Relaxed crystal structures

MnInO3 (Pnma), relaxed in r2SCAN+rVV10:
{"group": "Pnma", "cell": {"a": 5.37, "b": 7.726, "c": 5.136}, "sites": [["In", "4c", 0.0623, 0.25, 0.977], ["Mn", "4b", 0, 0, 0.5], ["O", "4c", 0.4416, 0.25, 0.128], ["O", "8d", 0.3039, 0.0684, 0.6958]]}

Mn2InO4 (Imma), relaxed in r2SCAN+rVV10:
{"group": "Imma", "cell": {"a": 6.255, "b": 5.879, "c": 9.103}, "sites": [["Mn", "4b", 0, 0, 0.5], ["In", "4c", 0.25, 0.25, 0.25], ["Mn", "4e", 0, 0.25, 0.887], ["O", "8h", 0, 0.4931, 0.2558], ["O", "8i", 0.2896, 0.25, 0.0055]]}
